Relaxed structures: Sr5Ga9

In Sr5Ga9, one Sr atom in 10 (16-fold site) was replaced by K or Y. All runs used one cell of 28 atoms, in which the atoms and the lattice relaxed.

Sr5Ga9 (R-3m), relaxed in r2SCAN:
{"group": "R-3m", "cell": {"a": 5.781, "c": 34.603}, "sites": [["Ga", "3b", 0, 0, 0.5], ["Ga", "6c", 0, 0, 0.3761], ["Ga", "18h", 0.0129, 0.5065, 0.767], ["Sr", "3a", 0, 0, 0], ["Sr", "6c", 0, 0, 0.1829], ["Sr", "6c", 0, 0, 0.2835]]}

Sr5Ga9 (R-3m), relaxed in PBEsol:
{"group": "R-3m", "cell": {"a": 5.719, "c": 34.344}, "sites": [["Ga", "3b", 0, 0, 0.5], ["Ga", "6c", 0, 0, 0.3751], ["Ga", "18h", 0.0126, 0.5063, 0.767], ["Sr", "3a", 0, 0, 0], ["Sr", "6c", 0, 0, 0.183], ["Sr", "6c", 0, 0, 0.2833]]}

K substituting for Sr (16-fold site) in Sr5Ga9 (R-3m), 1 in 10, relaxed in r2SCAN:
28
Lattice="2.8925 5.0099 0 -2.8925 5.0099 0 0 3.3399 23.0931" pbc="T T T"
Ga 0 3.34 1.444
Sr 0 6.68 1.742
Ga 0 1.62 3.456
Ga -1.49 4.2 3.456
Ga 1.49 4.2 3.456
Sr 0 6.68 5.277
Ga 0 3.34 5.783
K 0 10.02 6.326
Ga 0 5.066 8.109
Ga -1.398 7.487 8.109
Ga 1.398 7.487 8.109
Sr 0 10.02 9.778
Ga 0 3.34 10.1
Sr 0 6.68 11.535
Ga 0 10.02 13.025
Sr 0 3.34 13.28
Ga -1.391 5.877 15.016
Ga 1.391 5.877 15.016
Ga 0 8.286 15.016
Sr 0 3.34 16.755
Ga 0 10.02 17.316
Sr 0 6.68 17.873
Ga -1.502 9.152 19.611
Ga 1.502 9.152 19.611
Ga 0 11.755 19.611
Sr 0 6.68 21.353
Ga 0 10.02 21.598
Sr 0 3.34 23.088

K substituting for Sr (16-fold site) in Sr5Ga9 (R-3m), 1 in 10, relaxed in PBEsol:
28
Lattice="2.8626 4.9582 0 -2.8626 4.9582 0 0 3.3055 22.9176" pbc="T T T"
Ga 0 3.305 1.401
Sr 0 6.611 1.735
Ga 0 1.6 3.427
Ga -1.477 4.158 3.427
Ga 1.477 4.158 3.427
Sr 0 6.611 5.226
Ga 0 3.305 5.728
K 0 9.916 6.281
Ga 0 5.014 8.047
Ga -1.383 7.41 8.047
Ga 1.383 7.41 8.047
Sr 0 9.916 9.702
Ga 0 3.305 10.059
Sr 0 6.611 11.455
Ga 0 9.916 12.891
Sr 0 3.305 13.192
Ga -1.378 5.815 14.903
Ga 1.378 5.815 14.903
Ga 0 8.202 14.903
Sr 0 3.305 16.625
Ga 0 9.916 17.185
Sr 0 6.611 17.743
Ga -1.485 9.059 19.464
Ga 1.485 9.059 19.464
Ga 0 11.631 19.464
Sr 0 6.611 21.18
Ga 0 9.916 21.473
Sr 0 3.305 22.908

Y substituting for Sr (16-fold site) in Sr5Ga9 (R-3m), 1 in 10, relaxed in r2SCAN:
28
Lattice="2.8738 4.9775 0 -2.8738 4.9775 0 0 3.3184 22.9212" pbc="T T T"
Sr 0 9.955 0.089
Ga 0 3.318 1.571
Sr 0 6.637 1.745
Ga 0 1.564 3.53
Ga -1.519 4.196 3.53
Ga 1.519 4.196 3.53
Sr 0 6.637 5.129
Ga 0 3.318 5.703
Y 0 9.955 6.276
Ga 0 5.035 7.912
Ga -1.387 7.437 7.912
Ga 1.387 7.437 7.912
Sr 0 9.955 9.711
Ga 0 3.318 9.921
Sr 0 6.637 11.41
Ga 0 9.955 12.902
Sr 0 3.318 13.136
Ga -1.38 5.84 14.896
Ga 1.38 5.84 14.896
Ga 0 8.23 14.896
Sr 0 3.318 16.632
Ga 0 9.955 17.188
Sr 0 6.637 17.762
Ga -1.492 9.094 19.498
Ga 1.492 9.094 19.498
Ga 0 11.678 19.498
Sr 0 6.637 21.258
Ga 0 9.955 21.495

Y substituting for Sr (16-fold site) in Sr5Ga9 (R-3m), 1 in 10, relaxed in PBEsol:
28
Lattice="2.8438 4.9255 0 -2.8438 4.9255 0 0 3.2837 22.7531" pbc="T T T"
Sr 0 9.851 0.088
Ga 0 3.284 1.52
Sr 0 6.567 1.741
Ga 0 1.555 3.505
Ga -1.497 4.148 3.505
Ga 1.497 4.148 3.505
Sr 0 6.567 5.086
Ga 0 3.284 5.668
Y 0 9.851 6.241
Ga 0 4.985 7.856
Ga -1.371 7.359 7.856
Ga 1.371 7.359 7.856
Sr 0 9.851 9.633
Ga 0 3.284 9.882
Sr 0 6.567 11.326
Ga 0 9.851 12.773
Sr 0 3.284 13.048
Ga -1.368 5.778 14.785
Ga 1.368 5.778 14.785
Ga 0 8.147 14.785
Sr 0 3.284 16.502
Ga 0 9.851 17.062
Sr 0 6.567 17.637
Ga -1.475 9 19.354
Ga 1.475 9 19.354
Ga 0 11.554 19.354
Sr 0 6.567 21.093
Ga 0 9.851 21.368
